Relaxed crystal structures

Gd3BiO4I4 (Amm2), relaxed in r2SCAN+rVV10:
{"group": "Amm2", "cell": {"a": 3.966, "b": 7.95, "c": 18.397}, "sites": [["Gd", "2a", 0, 0, 0], ["Gd", "4e", 0.5, 0.2483, 0.1241], ["Bi", "2a", 0, 0, 0.499], ["O", "2b", 0.5, 0, 0.063], ["O", "2b", 0.5, 0, 0.563], ["O", "4d", 0, 0.2482, 0.5628], ["I", "2a", 0, 0, 0.2255], ["I", "2a", 0, 0, 0.7244], ["I", "4e", 0.5, 0.2404, 0.8979]]}

GdBi2O4I (P4/mmm), relaxed in r2SCAN+rVV10:
{"group": "P4/mmm", "cell": {"a": 3.923, "c": 9.584}, "sites": [["Gd", "1a", 0, 0, 0], ["Bi", "2h", 0.5, 0.5, 0.2587], ["O", "4i", 0, 0.5, 0.1461], ["I", "1b", 0, 0, 0.5]]}

GdOI2 (C2/m), relaxed in r2SCAN+rVV10:
{"group": "C2/m", "cell": {"a": 5.64, "b": 5.683, "c": 14.393, "beta": 100}, "sites": [["Gd", "4i", 0.2851, 0, 0.0779], ["O", "4g", 0, 0.2497, 0], ["I", "4i", 0.8423, 0, 0.209], ["I", "4i", 0.5892, 0, 0.4193]]}

GdBi2O4(IO3) (Cm), relaxed in r2SCAN+rVV10:
{"group": "Cm", "cell": {"a": 5.573, "b": 5.523, "c": 11.231, "beta": 96.11}, "sites": [["Gd", "2a", 0, 0, 0], ["Bi", "2a", 0.5482, 0, 0.2201], ["Bi", "2a", 0.4605, 0, 0.7756], ["O", "4b", 0.2765, 0.2491, 0.1208], ["O", "4b", 0.219, 0.2504, 0.8697], ["O", "4b", 0.8792, 0.2443, 0.4067], ["I", "2a", 1.0137, 0, 0.4973], ["O", "2a", 0.8249, 0, 0.6213]]}

GdBi3O6 (P2/c), relaxed in r2SCAN+rVV10:
{"group": "P2/c", "cell": {"a": 11.352, "b": 5.496, "c": 5.549, "beta": 83.44}, "sites": [["Gd", "2e", 0, 0.2615, 0.25], ["Bi", "4g", 0.2221, 0.7596, 0.2074], ["Bi", "2f", 0.5, 0.1758, 0.25], ["O", "4g", 0.125, -0.004, -0.0349], ["O", "4g", 0.1245, 0.4928, -0.0327], ["O", "4g", 0.3899, 0.0742, -0.048]]}

GdBi3O6 (P21/m), relaxed in r2SCAN+rVV10:
{"group": "P2_1/m", "cell": {"a": 6.614, "b": 4.026, "c": 12.785, "beta": 104.2}, "sites": [["Gd", "2e", 0.7585, 0.25, 0.0067], ["Bi", "2e", 0.5243, 0.25, 0.2334], ["Bi", "2e", 0.0484, 0.75, 0.2438], ["Bi", "2e", 0.2321, 0.25, 0.5093], ["O", "2e", 0.4341, 0.25, 0.0655], ["O", "2e", 0.9599, 0.75, 0.0716], ["O", "2e", 0.8424, 0.25, 0.1999], ["O", "2e", 0.3615, 0.75, 0.2015], ["O", "2e", 0.2508, 0.25, 0.352], ["O", "2e", 0.9014, 0.25, 0.5165]]}

GdBi3O6 (C2/m), relaxed in r2SCAN+rVV10:
{"group": "C2/m", "cell": {"a": 25.066, "b": 4.069, "c": 7.605, "beta": 113.6}, "sites": [["Gd", "2a", 0, 0, 0], ["Gd", "2c", 0, 0, 0.5], ["Bi", "4i", 0.1085, 0.5, 0.3882], ["Bi", "4i", 0.1076, 0.5, 0.9015], ["Bi", "4i", 0.2644, 0.5, 0.2114], ["O", "4i", 0.0577, 0.5, 0.0806], ["O", "4i", 0.0572, 0.5, 0.5563], ["O", "4i", 0.0667, 0, 0.3301], ["O", "4i", 0.0624, 0, 0.8346], ["O", "4i", 0.183, 0.5, 0.2072], ["O", "4i", 0.2268, 0.5, 0.8964]]}

GdBi3O6 (P2/c), relaxed in r2SCAN:
{"group": "P2/c", "cell": {"a": 11.445, "b": 5.533, "c": 5.578, "beta": 84.2}, "sites": [["Gd", "2e", 0, 0.2628, 0.25], ["Bi", "4g", 0.2198, 0.7613, 0.214], ["Bi", "2f", 0.5, 0.1729, 0.25], ["O", "4g", 0.1238, -0.0043, -0.031], ["O", "4g", 0.1237, 0.4915, -0.0309], ["O", "4g", 0.39, 0.0715, -0.049]]}
